Relaxed point defects in La2Ni4ZnSi3 (P-4m2)

Each is one defect in a periodic cell, named by the atoms that it adds and removes. Nearby atoms may have rearranged, and its site needn't be the most stable one. Unless it was free, the lattice is the bulk crystal's, which may come from another functional.

One La vacancy (La15Ni32Si24Zn8), relaxed in r2SCAN:
79
Lattice="-8.2413 -8.2413 0 0 8.2413 9.5907 -16.4826 16.4826 19.1814" pbc="T T T"
Ni -2.041 -2.002 0.025
La -4.123 -2.062 2.39
Ni -10.161 -4.431 3.558
Ni -6.149 -0.075 3.636
Si -12.28 -4.122 4.785
Zn -10.292 -2.292 4.754
Zn -6.127 2.061 4.783
Ni -8.239 -2.036 6.044
Ni -4.009 2.061 5.969
La -10.347 -0.056 7.13
La -6.142 4.171 7.141
Si -8.261 2.061 8.318
Si -8.251 6.167 8.45
Si -4.106 6.183 8.444
Si -12.324 2.061 8.455
Ni -8.267 0.067 9.573
Ni -10.22 2.061 9.573
Ni -6.308 2.061 9.557
Ni -12.341 4.11 9.615
Ni -8.267 4.055 9.573
Ni -10.283 6.124 9.615
Ni -6.187 6.2 9.587
Ni -8.244 8.217 9.649
Ni -4.1 8.253 9.615
Ni -14.38 2.061 9.656
Si -6.192 4.118 10.645
Si -14.401 4.122 10.81
Si -10.284 4.073 10.752
Si -10.314 8.214 10.797
Si -6.16 8.24 10.81
Si -2.043 8.29 10.752
La -8.25 6.147 11.982
La -12.365 6.183 11.981
La -8.244 10.302 12.019
La -4.04 10.302 12.028
Ni -14.391 4.197 13.226
Ni -10.365 8.161 13.233
Si -16.492 4.14 14.369
Zn -14.438 6.39 14.35
Si -8.25 8.223 14.369
Si -12.479 8.27 14.365
Zn -10.343 10.302 14.365
Si -16.466 8.271 14.454
Ni -20.611 6.159 15.586
Ni -16.48 6.157 15.635
Ni -12.37 6.204 15.586
Ni -12.412 10.302 15.625
Ni -8.238 10.302 15.561
Ni -16.55 10.302 15.717
La -10.347 12.418 16.721
La -18.532 8.306 16.817
La -14.444 8.283 16.872
La -14.444 12.321 16.872
Si -20.645 10.302 18.035
Si -16.492 14.437 18.04
Si -12.347 14.421 18.035
Si -16.492 10.302 18.146
Ni -20.579 8.249 19.175
Ni -18.593 10.302 19.244
Ni -20.579 12.355 19.175
Ni -16.485 12.387 19.24
Ni -14.428 14.404 19.178
Si -14.433 16.486 20.236
Si -18.555 12.39 20.388
La -20.657 10.302 21.553
La -16.492 14.457 21.572
Zn -16.593 18.543 22.244
Ni -22.833 12.199 22.563
Ni -14.592 16.647 22.563
Ni -18.402 16.794 22.739
Ni -18.606 12.443 22.824
Zn -22.679 14.214 23.941
Zn -18.533 14.654 23.935
Si -20.521 16.485 23.967
Zn -14.501 18.543 24.007
Si -16.466 20.574 24.045
Si -12.479 20.576 23.956
La -22.624 16.433 26.323
La -18.532 20.539 26.407

One Ni vacancy (La16Ni31Si24Zn8), relaxed in r2SCAN:
79
Lattice="-8.2413 -8.2413 0 0 8.2413 9.5907 -16.4826 16.4826 19.1814" pbc="T T T"
La -8.241 -6.181 2.222
La -4.121 -2.06 2.375
Si -8.241 -4.087 4.711
Si -12.349 -4.09 4.809
Si -8.241 -0.042 4.811
Zn -6.082 2.06 4.842
Ni -8.241 -2.122 6.023
Ni -3.923 2.06 5.952
Ni -12.362 -2.06 6.07
La -10.309 -0.005 7.195
La -6.174 4.126 7.195
Si -8.241 2.06 8.388
Si -8.241 6.171 8.42
Si -4.121 6.181 8.441
Ni -12.356 0.012 9.584
Ni -8.241 0.001 9.564
Ni -10.334 2.06 9.554
Ni -6.149 2.06 9.554
Ni -12.356 4.109 9.584
Ni -8.241 4.12 9.564
Ni -4.126 4.109 9.584
Ni -6.17 6.199 9.589
Ni -14.332 2.06 9.663
Ni -8.241 8.16 9.652
Si -10.3 4.128 10.728
Si -6.183 4.128 10.728
Si -2.059 8.234 10.728
Si -14.404 4.109 10.781
Si -6.163 8.253 10.781
La -12.362 6.181 11.966
La -8.241 6.183 11.962
La -4.037 10.302 12.049
La -8.241 10.302 12.079
Ni -14.421 4.126 13.171
Ni -10.304 4.081 13.157
Ni -10.303 8.236 13.171
Ni -6.18 8.236 13.171
Si -16.483 4.162 14.402
Zn -14.405 6.201 14.384
Zn -10.319 6.161 14.384
Si -12.374 8.21 14.4
Zn -10.401 10.302 14.432
Ni -12.56 10.302 15.543
Ni -16.483 6.242 15.613
Ni -8.241 10.302 15.562
Ni -20.603 6.181 15.66
La -18.517 8.26 16.822
La -14.448 8.26 16.822
La -14.448 12.343 16.822
La -10.309 12.367 16.786
Si -20.589 10.302 17.976
Si -12.376 10.302 17.976
Si -16.483 14.432 18.01
Si -12.362 14.422 18.031
Si -16.483 10.302 18.404
Ni -20.609 8.253 19.174
Ni -16.483 12.443 19.243
Ni -18.554 14.405 19.18
Ni -14.411 14.405 19.18
Ni -10.313 14.44 19.18
Ni -18.633 10.302 19.254
Si -14.424 16.475 20.319
Si -18.561 12.35 20.372
Si -10.32 16.495 20.372
La -16.483 14.42 21.553
La -12.446 18.543 21.64
Ni -22.661 12.323 22.747
Ni -18.545 16.522 22.747
Ni -14.42 16.522 22.747
Ni -18.544 12.367 22.761
Si -16.483 16.449 23.892
Si -20.616 12.393 23.991
Zn -22.646 14.402 23.974
Zn -18.56 14.442 23.974
Si -20.591 16.452 23.991
Zn -18.128 18.543 24.044
Zn -14.838 18.543 24.044
La -22.656 16.478 26.376
La -18.517 20.584 26.413

One Zn vacancy (La16Ni32Si24Zn7), relaxed in r2SCAN:
79
Lattice="-8.2413 -8.2413 0 0 8.2413 9.5907 -16.4826 16.4826 19.1814" pbc="T T T"
Ni -2.06 -2.06 0
La -4.128 -2.063 2.386
Si -12.36 -4.119 4.795
Si -8.259 -4.103 4.795
Zn -10.302 -2.06 4.795
Si -8.243 -0.002 4.795
Zn -6.181 2.06 4.795
Ni -12.357 -2.075 6.049
Ni -8.246 -2.046 6.049
Ni -8.256 2.06 6.025
Ni -4.106 2.06 6.025
La -10.304 0.007 7.205
La -6.181 4.125 7.196
Si -12.369 2.06 8.426
Si -8.24 2.06 8.435
Si -8.232 6.187 8.434
Si -4.13 6.187 8.434
Ni -12.367 0.008 9.585
Ni -14.422 2.06 9.595
Ni -10.305 2.06 9.586
Ni -6.181 2.06 9.587
Ni -8.234 4.116 9.596
Ni -10.302 6.181 9.591
Ni -6.181 6.177 9.595
Si -10.296 4.111 10.747
Si -6.181 8.242 10.746
Si -2.054 8.251 10.747
Si -6.181 4.113 10.755
La -16.487 2.06 11.985
La -12.358 2.06 11.985
La -12.369 6.183 11.977
La -8.234 6.178 11.977
Ni -10.316 4.125 13.133
Ni -10.287 8.237 13.133
Ni -14.422 4.135 13.156
Ni -6.181 8.227 13.156
Si -20.585 4.139 14.386
Si -16.484 4.122 14.386
Zn -18.543 6.181 14.386
Zn -14.422 6.214 14.387
Si -16.501 8.223 14.386
Si -12.344 8.223 14.386
Zn -10.334 10.302 14.385
Ni -20.599 6.196 15.639
Ni -16.487 6.166 15.639
Ni -16.414 10.302 15.563
Ni -12.43 10.302 15.563
La -14.422 8.297 16.732
La -14.422 12.306 16.732
La -18.54 8.248 16.795
La -10.304 12.355 16.795
Si -20.604 10.302 18.026
Si -16.475 10.302 18.017
Si -16.473 14.416 18.025
Si -12.372 14.416 18.025
Ni -16.477 8.249 19.176
Ni -18.539 10.302 19.177
Ni -20.611 12.357 19.187
Ni -16.477 12.354 19.176
Ni -12.367 12.354 19.176
Ni -14.422 14.426 19.186
Ni -16.475 16.488 19.187
Ni -12.37 16.488 19.187
Si -18.549 12.352 20.338
Si -14.422 12.361 20.337
Si -14.422 16.49 20.346
Si -10.308 16.492 20.338
La -16.475 14.425 21.567
La -16.427 18.543 21.631
La -12.418 18.543 21.631
Ni -18.528 12.367 22.723
Ni -18.558 16.478 22.723
Ni -22.664 12.294 22.8
Ni -14.422 16.551 22.8
Zn -22.664 14.39 23.977
Si -20.601 16.481 23.977
Zn -18.51 18.543 23.976
La -22.664 16.478 26.377
La -18.54 20.596 26.386

One Si vacancy (La16Ni32Si23Zn8), relaxed in r2SCAN:
79
Lattice="-8.2413 -8.2413 0 0 8.2413 9.5907 -16.4826 16.4826 19.1814" pbc="T T T"
La -4.121 -2.06 2.366
Ni -6.152 -0.044 3.56
Si -12.315 -4.096 4.814
Si -8.241 -4.043 4.815
Zn -10.325 -2.133 4.824
Zn -2.178 2.06 4.833
Ni -8.241 -2.037 6.022
Ni -8.241 2.06 6.04
Ni -4.202 2.06 6.016
Ni -12.362 -2.06 6.089
La -10.301 -0.003 7.131
La -6.181 -0.003 7.131
La -6.181 4.124 7.131
Si -8.241 6.023 8.345
Si -12.193 2.06 8.358
Si -8.241 2.06 8.381
Si -4.121 6.181 8.438
Ni -12.26 -0.002 9.57
Ni -8.241 0.064 9.578
Ni -10.224 2.06 9.582
Ni -6.258 2.06 9.582
Ni -12.26 4.123 9.57
Ni -8.241 4.056 9.578
Ni -4.223 4.123 9.57
Ni -10.301 6.084 9.561
Ni -6.181 6.084 9.561
Ni -2.06 6.277 9.561
Ni -13.918 2.06 9.763
Ni -8.241 7.736 9.76
Si -6.175 8.234 10.675
Si -10.261 4.086 10.766
Si -6.222 4.086 10.766
Si -2.02 8.276 10.766
La -16.483 2.06 11.771
La -12.362 6.181 11.957
La -8.241 6.189 12.016
La -4.131 10.302 12.019
Ni -10.283 4.093 13.13
Ni -14.393 4.165 13.15
Ni -10.331 8.197 13.15
Si -16.483 4.078 14.334
Si -8.241 8.284 14.334
Zn -10.221 10.302 14.311
Zn -6.262 10.302 14.311
Zn -14.399 6.254 14.414
Si -16.483 8.164 14.406
Si -12.409 8.216 14.405
Zn -14.305 10.302 14.423
Ni -16.483 6.158 15.613
Ni -12.28 10.302 15.607
Ni -20.603 6.181 15.68
La -10.301 12.365 16.722
La -18.487 8.321 16.913
La -14.479 8.321 16.913
La -14.479 12.283 16.913
Si -12.362 14.422 18.028
Ni -20.706 8.239 19.161
Ni -14.423 14.519 19.152
Ni -19.047 10.302 19.354
Ni -16.483 12.867 19.351
Si -18.549 12.369 20.265
Si -14.416 12.369 20.265
Si -10.308 16.476 20.265
Si -14.463 16.518 20.357
La -16.483 14.414 21.606
La -16.483 18.543 21.605
La -12.351 18.543 21.61
Ni -22.682 12.335 22.721
Ni -18.572 12.406 22.741
Ni -18.524 16.51 22.721
Ni -14.441 16.51 22.721
Si -20.65 12.387 23.995
Zn -22.64 14.349 24.005
Zn -18.566 14.495 24.005
Si -20.556 16.458 23.995
Ni -16.483 18.543 24.857
La -18.487 20.524 26.504
Si -20.773 18.543 27.54
Si -16.483 22.821 27.526
